Relaxed surfaces of TiSiMo2 (P42/mmc)

Miller indices refer to the conventional cell with roughly a = 4.9 Å, c = 5.0 Å. A slab's termination, or an adsorbate's site, needn't be the most stable one. Unless it was free, the lattice is the bulk crystal's, which may come from another functional.

A (001) slab (24 Mo, 12 Si and 12 Ti atoms), relaxed in r2SCAN:
48
Lattice="6.9831 0 0 0 6.9831 0 0 0 29.1399" pbc="T T F"
Ti 0 0 7.331
Si 1.73 1.73 8.553
Si 5.254 5.254 8.553
Mo 4.4 0.84 8.662
Mo 6.143 2.583 8.662
Mo 0.84 4.4 8.662
Mo 2.583 6.143 8.662
Ti 3.492 3.492 9.48
Ti 0 0 9.734
Mo 2.612 0.889 10.962
Si 5.218 1.766 10.983
Mo 0.889 2.612 10.962
Mo 6.095 4.371 10.962
Si 1.766 5.218 10.983
Mo 4.371 6.095 10.962
Ti 3.492 3.492 12.137
Ti 0 0 12.161
Mo 4.368 0.877 13.369
Si 1.746 1.746 13.371
Mo 6.106 2.615 13.369
Mo 0.877 4.368 13.369
Si 5.237 5.237 13.371
Mo 2.615 6.106 13.369
Ti 0 0 14.577
Ti 3.492 3.492 14.563
Mo 2.614 0.876 15.771
Si 5.237 1.746 15.769
Mo 0.876 2.614 15.771
Mo 6.107 4.369 15.771
Si 1.746 5.237 15.769
Mo 4.369 6.107 15.771
Ti 0 0 17.003
Ti 3.492 3.492 16.979
Mo 4.38 0.88 18.177
Si 1.726 1.726 18.157
Mo 6.103 2.603 18.177
Mo 0.88 4.38 18.177
Si 5.257 5.257 18.157
Mo 2.603 6.103 18.177
Ti 3.492 3.492 19.406
Ti 0 0 19.66
Mo 2.652 0.909 20.478
Mo 0.909 2.652 20.478
Mo 6.074 4.331 20.478
Mo 4.331 6.074 20.478
Si 5.221 1.762 20.587
Si 1.762 5.221 20.587
Ti 3.492 3.492 21.809

A (001) slab (12 Mo, 6 Si and 6 Ti atoms), relaxed in r2SCAN with the first 8 atoms held:
24
Lattice="4.9378 0 0 0 4.9378 0 0 0 27.9366" pbc="T T F"
Si 2.469 0 12.163
Mo 1.228 2.469 12.163
Mo 3.71 2.469 12.163
Ti 0 0 13.367
Mo 2.469 1.228 14.57
Si 0 2.469 14.57
Mo 2.469 3.71 14.57
Ti 0 0 15.773
Si 2.469 0 7.377
Mo 1.252 2.469 7.496
Mo 3.686 2.469 7.496
Ti 0 0 8.317
Mo 2.469 1.218 9.771
Si 0 2.469 9.78
Mo 2.469 3.72 9.771
Ti 0 0 10.943
Si 2.469 0 16.962
Mo 1.225 2.469 16.974
Mo 3.713 2.469 16.974
Ti 0 0 18.22
Mo 2.469 1.226 19.312
Mo 2.469 3.712 19.312
Si 0 2.469 19.373
Ti 0 0 20.597

A (112) slab (24 Mo, 12 Si and 12 Ti atoms), relaxed in r2SCAN:
48
Lattice="6.9831 0 0 0 8.4813 0 0 0 25.5929" pbc="T T F"
Mo 2.847 0.661 7.612
Mo 0.645 4.901 7.612
Ti 0.1 1.738 7.714
Ti 3.392 5.979 7.714
Si 5.18 4.005 7.955
Si 5.295 8.246 7.955
Mo 2.461 3.465 8.393
Mo 1.031 7.705 8.393
Mo 4.316 1.961 9.312
Mo 6.159 6.202 9.312
Ti 0.013 3.36 9.777
Ti 3.478 7.6 9.777
Si 1.728 1.284 9.875
Si 1.764 5.525 9.875
Mo 6.124 0.598 10.314
Mo 4.35 4.839 10.314
Mo 2.593 3.379 11.301
Mo 0.899 7.619 11.301
Ti 3.527 0.542 11.819
Si 5.23 2.661 11.784
Ti 6.948 4.783 11.819
Si 5.244 6.901 11.784
Mo 0.868 1.949 12.31
Mo 2.624 6.189 12.31
Mo 6.116 0.497 13.283
Mo 4.359 4.737 13.283
Ti 3.456 1.903 13.773
Si 1.739 4.025 13.809
Ti 0.035 6.144 13.773
Si 1.753 8.266 13.809
Mo 6.084 3.307 14.292
Mo 4.391 7.548 14.292
Mo 0.859 1.847 15.279
Mo 2.633 6.088 15.279
Si 5.256 1.161 15.718
Si 5.219 5.402 15.718
Ti 3.505 3.326 15.816
Ti 6.97 7.567 15.816
Mo 2.667 0.484 16.28
Mo 0.824 4.725 16.28
Mo 5.952 3.221 17.2
Mo 4.523 7.462 17.2
Si 1.688 2.681 17.638
Si 1.803 6.921 17.638
Ti 6.883 0.707 17.879
Ti 3.592 4.948 17.879
Mo 4.136 1.785 17.981
Mo 6.339 6.025 17.981

A (101) slab (12 Mo, 6 Si and 6 Ti atoms), relaxed in r2SCAN with the first 8 atoms held:
24
Lattice="4.9378 0 0 0 6.8956 0 0 0 24.1784" pbc="T T F"
Si 2.469 3.36 10.797
Si 0 6.808 10.797
Ti 0 4.2 11.658
Mo 2.469 5.919 11.663
Mo 1.228 1.592 12.52
Mo 3.71 1.592 12.52
Mo 2.469 4.161 13.377
Ti 0 5.88 13.382
Si 2.469 0.009 7.58
Si 0 3.271 7.64
Ti 0 0.634 8.071
Mo 2.469 2.622 8.161
Mo 1.225 5.103 9.087
Mo 3.713 5.103 9.087
Mo 2.469 0.871 9.949
Ti 0 2.419 10.024
Si 0 3.268 14.236
Si 2.469 6.777 14.184
Ti 0 0.752 15.246
Mo 2.469 2.357 15.251
Mo 1.23 5.047 15.784
Mo 3.708 5.047 15.784
Mo 2.469 0.503 16.716
Ti 0 2.79 16.794

A (102) slab (40 Mo, 20 Si and 20 Ti atoms), relaxed in r2SCAN:
80
Lattice="4.9378 0 0 0 21.9723 0 0 0 25.5169" pbc="T T F"
Si 2.469 21.772 7.585
Mo 2.469 4.401 8.055
Mo 2.469 15.359 8.058
Ti 0 0.308 8.291
Ti 0 5.877 8.306
Ti 0 11.242 8.346
Ti 0 16.902 8.278
Si 0 14.285 8.441
Si 0 3.251 8.475
Mo 1.219 8.653 8.575
Mo 3.719 8.653 8.575
Mo 1.219 19.717 8.585
Mo 3.719 19.717 8.585
Mo 2.469 2.18 8.978
Mo 2.469 13.244 9.006
Si 2.469 6.512 9.537
Si 2.469 17.505 9.538
Mo 2.469 10.899 9.915
Mo 2.469 21.914 10.137
Ti 0 12.532 10.478
Ti 0 1.545 10.554
Mo 1.229 4.329 10.594
Mo 3.709 4.329 10.594
Ti 0 7.06 10.583
Si 0 9.807 10.618
Mo 1.226 15.331 10.597
Mo 3.711 15.331 10.597
Ti 0 18.039 10.594
Si 0 20.808 10.664
Mo 2.469 8.703 11.149
Mo 2.469 19.681 11.193
Si 2.469 13.071 11.628
Si 2.469 2.136 11.679
Mo 2.469 6.493 12.215
Mo 2.469 17.485 12.23
Ti 0 2.653 12.735
Mo 1.233 10.868 12.732
Mo 3.705 10.868 12.732
Ti 0 13.63 12.69
Si 0 5.383 12.758
Ti 0 8.112 12.781
Si 0 16.369 12.758
Ti 0 19.107 12.827
Mo 1.233 21.869 12.785
Mo 3.705 21.869 12.785
Mo 2.469 4.272 13.301
Mo 2.469 15.252 13.287
Si 2.469 8.629 13.838
Si 2.469 19.666 13.889
Mo 2.469 13.056 14.324
Mo 2.469 2.062 14.368
Si 0 0.958 14.898
Ti 0 3.705 14.934
Mo 1.229 6.436 14.923
Mo 3.709 6.436 14.923
Si 0 11.93 14.853
Ti 0 14.699 14.923
Mo 1.226 17.406 14.919
Mo 3.711 17.406 14.919
Ti 0 9.22 14.963
Ti 0 20.205 15.039
Mo 2.469 10.824 15.38
Mo 2.469 21.839 15.602
Si 2.469 4.253 15.98
Si 2.469 15.232 15.979
Mo 2.469 8.585 16.539
Mo 2.469 19.493 16.511
Mo 1.219 2.112 16.942
Mo 3.719 2.112 16.942
Mo 1.219 13.02 16.932
Mo 3.719 13.02 16.932
Si 0 7.515 17.042
Si 0 18.452 17.075
Ti 0 4.888 17.211
Ti 0 10.457 17.226
Ti 0 15.835 17.239
Ti 0 21.495 17.171
Mo 2.469 6.364 17.462
Mo 2.469 17.379 17.459
Si 2.469 10.965 17.932

A (201) slab (40 Mo, 20 Si and 20 Ti atoms), relaxed in r2SCAN:
80
Lattice="4.9378 0 0 0 21.6382 0 0 0 25.6839" pbc="T T F"
Si 0 1.07 7.588
Ti 0 7.193 7.934
Ti 0 17.966 7.929
Mo 2.469 0.582 8.373
Si 2.469 8.485 8.407
Si 2.469 19.289 8.434
Mo 2.469 5.808 8.525
Mo 2.469 11.367 8.515
Mo 2.469 16.615 8.542
Mo 1.24 3.106 8.611
Mo 3.698 3.106 8.611
Mo 1.271 13.951 8.637
Mo 3.666 13.951 8.637
Ti 0 20.403 8.899
Ti 0 9.549 8.966
Si 0 5.267 9.619
Si 0 16.058 9.624
Ti 0 11.754 10.027
Ti 0 0.919 10.154
Mo 2.469 20.964 10.537
Mo 1.23 7.431 10.623
Mo 3.708 7.431 10.623
Mo 2.469 10.15 10.554
Mo 1.228 18.237 10.612
Mo 3.709 18.237 10.612
Si 2.469 2.011 10.685
Mo 2.469 4.736 10.674
Si 2.469 12.84 10.708
Mo 2.469 15.557 10.705
Ti 0 3.102 11.233
Ti 0 13.916 11.228
Si 0 9.593 11.694
Si 0 20.382 11.699
Ti 0 5.238 12.342
Ti 0 16.055 12.344
Mo 1.228 0.896 12.838
Mo 3.709 0.896 12.838
Si 2.469 6.312 12.842
Mo 2.469 9.027 12.812
Mo 1.228 11.728 12.846
Mo 3.709 11.728 12.846
Si 2.469 17.131 12.842
Mo 2.469 19.842 12.785
Mo 2.469 3.597 12.872
Mo 2.469 14.42 12.899
Ti 0 7.386 13.342
Ti 0 18.207 13.34
Si 0 3.031 13.99
Si 0 13.88 13.985
Ti 0 9.522 14.45
Ti 0 20.346 14.456
Mo 2.469 7.887 15.009
Si 2.469 10.613 14.999
Mo 2.469 18.705 14.978
Si 2.469 21.422 14.975
Mo 2.469 2.474 15.129
Mo 1.23 5.193 15.061
Mo 3.708 5.193 15.061
Mo 2.469 13.298 15.147
Mo 1.228 16.025 15.072
Mo 3.709 16.025 15.072
Ti 0 11.705 15.53
Ti 0 0.87 15.657
Si 0 7.357 16.065
Si 0 18.204 16.06
Ti 0 3.075 16.718
Ti 0 13.859 16.785
Mo 1.271 20.311 17.046
Mo 3.666 20.311 17.046
Mo 1.24 9.518 17.073
Mo 3.698 9.518 17.073
Mo 2.469 17.647 17.142
Mo 2.469 1.257 17.168
Mo 2.469 6.815 17.159
Si 2.469 4.139 17.276
Mo 2.469 12.042 17.311
Si 2.469 14.973 17.25
Ti 0 5.43 17.75
Ti 0 16.296 17.755
Si 0 11.553 18.096

A (111) slab (16 Mo, 8 Si and 8 Ti atoms), relaxed in r2SCAN with the first 12 atoms held:
32
Lattice="6.8956 0 0 3.3598 6.0218 0 0 0 25.3025" pbc="T T F"
Si 6.72 1.921 10.887
Mo 2.383 2.417 11.597
Mo 4.952 3.925 11.589
Ti 9.239 5.425 11.593
Si 6.632 5.918 12.3
Ti 0.664 0.39 13.006
Mo 4.952 1.89 13.01
Mo 7.52 3.398 13.003
Si 3.184 3.894 13.713
Ti 2.344 1.376 14.42
Mo 5.743 4.39 14.424
Mo 8.311 5.898 14.416
Ti 3.762 2.429 7.38
Mo 8.499 4.193 7.546
Mo 4.225 5.209 7.55
Si 6.656 5.958 8.163
Mo 1.536 2.031 8.749
Ti 5.758 3.416 8.733
Mo 5.993 0.345 8.772
Si 3.266 3.895 9.561
Mo 4.171 1.434 10.148
Ti 7.56 4.41 10.18
Mo 4.936 5.954 10.187
Si 6.624 1.896 15.095
Mo 3.927 5.448 15.849
Ti 4.116 2.366 15.883
Mo 8.287 3.795 15.865
Si 6.588 5.91 16.401
Mo 5.708 0.454 17.106
Mo 1.455 1.703 17.097
Ti 5.956 3.512 17.241
Si 3.123 3.88 17.728

A (212) slab (56 Mo, 28 Si and 28 Ti atoms), relaxed in r2SCAN:
112
Lattice="10.9861 0 0 -4.2176 13.1305 0 0 0 26.0897" pbc="T T F"
Mo 5.611 4.657 7.542
Mo 3.574 11.256 7.546
Si 5.758 12.536 7.598
Mo 3.431 6.309 8.033
Mo 1.288 12.873 8.024
Ti 8.588 3.235 8.114
Ti 3.211 3.416 8.124
Ti 6.394 9.931 8.088
Ti 1.078 9.957 8.135
Si 0.195 3.526 8.312
Si -1.981 10.121 8.337
Mo 7.696 0.502 8.684
Mo 5.566 7.124 8.724
Mo 5.684 2.706 8.942
Mo -3.055 12.566 8.939
Mo -0.846 5.989 9.014
Mo 3.57 9.268 8.957
Si 3.424 0.947 9.1
Si 1.335 7.52 9.107
Mo 9.959 1.324 9.405
Mo 7.825 7.896 9.445
Ti 1.881 4.941 9.718
Ti 7.318 4.957 9.66
Ti -0.243 11.508 9.703
Si 4.572 4.946 9.91
Ti 5.184 11.442 9.857
Si 2.439 11.5 9.902
Mo 1.237 2.017 10.194
Mo -0.912 8.588 10.176
Mo -0.969 4.121 10.543
Mo 5.618 0.784 10.619
Si 7.831 2.445 10.592
Mo 3.512 7.346 10.64
Si 5.735 8.972 10.639
Mo -3.095 10.69 10.581
Mo 3.454 2.78 10.992
Mo 1.332 9.342 10.99
Si -2.012 6.423 11.408
Ti 0.726 6.371 11.419
Ti 6.252 6.422 11.43
Ti -1.37 12.944 11.435
Si -4.111 12.995 11.424
Ti 4.129 13.008 11.427
Mo 5.688 3.5 11.826
Mo 3.563 10.056 11.845
Mo 10.047 2.199 12.222
Si 1.28 3.82 12.209
Mo 3.483 5.498 12.242
Mo 7.932 8.769 12.232
Si -0.845 10.4 12.196
Mo 1.356 12.062 12.241
Mo 7.883 4.206 12.638
Mo 5.762 10.767 12.664
Ti 1.82 1.288 13.032
Si 4.549 1.276 13.045
Si 2.44 7.842 13.045
Ti -0.3 7.867 13.002
Ti 7.279 1.264 13.057
Ti 5.181 7.816 13.087
Mo -0.882 4.916 13.425
Mo -3.002 11.478 13.452
Mo 3.524 3.621 13.849
Mo 1.398 10.185 13.847
Mo 10.038 0.354 13.868
Si 5.726 5.283 13.894
Mo 7.935 6.914 13.858
Si 3.601 11.863 13.88
Mo 1.318 5.627 14.245
Mo -0.807 12.184 14.264
Ti 0.752 2.676 14.663
Ti 6.25 2.739 14.655
Si 8.991 2.688 14.666
Ti -1.371 9.261 14.66
Ti 4.154 9.312 14.671
Si 6.893 9.26 14.681
Mo 3.549 6.341 15.1
Mo 1.427 12.903 15.098
Mo 1.368 8.337 15.45
Si 1.268 0.107 15.497
Mo 3.48 1.768 15.47
Mo 7.975 4.993 15.509
Si -0.855 6.711 15.451
Mo 5.849 11.563 15.547
Mo 7.861 0.535 15.895
Mo 5.792 7.095 15.914
Ti -0.303 4.241 16.233
Si 2.441 4.183 16.187
Si 0.308 10.738 16.18
Ti 5.124 4.175 16.386
Ti -2.438 10.727 16.43
Ti 3 10.742 16.372
Mo 8.042 7.788 16.645
Mo 10.126 1.228 16.684
Si 5.674 1.605 16.99
Si 3.546 8.163 16.983
Mo 1.311 6.415 17.133
Mo 5.727 9.694 17.076
Mo -0.803 12.978 17.148
Mo 7.936 3.117 17.15
Mo 1.402 2.05 17.406
Mo -0.685 8.559 17.366
Si 6.862 5.562 17.752
Si 4.685 12.157 17.778
Ti 3.803 5.726 17.955
Ti -1.513 5.752 18.002
Ti 1.67 12.267 17.965
Ti -3.707 12.448 17.976
Mo 3.593 2.81 18.065
Mo 1.45 9.374 18.057
Si -0.877 3.147 18.492
Mo 1.307 4.427 18.544
Mo -0.73 11.026 18.548

A (221) slab (28 Mo, 14 Si and 14 Ti atoms), relaxed in r2SCAN with the first 21 atoms held:
56
Lattice="6.9831 0 0 3.4916 10.2402 0 0 0 26.1973" pbc="T T F"
Ti 3.492 6.728 11.047
Mo 4.369 0.181 11.453
Si 5.237 2.739 11.458
Mo 6.105 5.298 11.462
Ti 3.492 8.99 11.868
Mo 2.614 2.443 12.273
Si 1.746 5.002 12.278
Mo 7.861 7.56 12.283
Ti 6.983 1.013 12.688
Mo 4.369 4.706 13.094
Si 5.237 7.264 13.099
Mo 6.105 9.822 13.103
Ti 6.983 3.275 13.509
Mo 4.369 1.845 13.924
Mo 2.614 6.968 13.915
Si 8.729 9.526 13.919
Ti 6.983 5.538 14.33
Si 1.746 1.549 14.74
Mo 2.614 4.107 14.744
Mo 4.369 9.23 14.735
Ti 6.983 7.8 15.15
Mo 9.367 9.39 7.636
Ti 7.225 7.572 7.889
Mo 1.04 1.373 8.306
Si 1.688 3.9 8.302
Mo 2.789 6.563 8.31
Ti 6.96 10.024 8.682
Mo 6.092 3.622 9.037
Mo 4.251 8.748 8.983
Si 5.274 6.165 9.118
Ti 3.427 2.154 9.415
Mo 6.148 0.802 9.73
Mo 7.922 5.899 9.797
Si 8.719 8.445 9.908
Ti 3.509 4.426 10.226
Mo 6.121 8.166 10.621
Si 1.73 0.479 10.656
Mo 7.786 3.066 10.654
Mo 6.197 1.245 15.553
Si 5.208 3.805 15.562
Mo 4.352 6.359 15.598
Ti 6.975 10.101 15.964
Mo 7.784 3.522 16.335
Si 8.727 6.08 16.301
Mo 9.526 8.619 16.398
Ti 3.498 2.1 16.837
Si 5.219 8.365 17.069
Mo 6.191 5.753 17.226
Mo 0.932 0.657 17.255
Ti 3.409 4.444 17.575
Si 5.335 0.392 17.861
Mo 7.688 7.973 17.881
Mo 6.067 2.872 17.967
Ti 3.299 6.955 18.307
Si 1.611 2.683 18.638
Mo 8.091 5.2 18.628
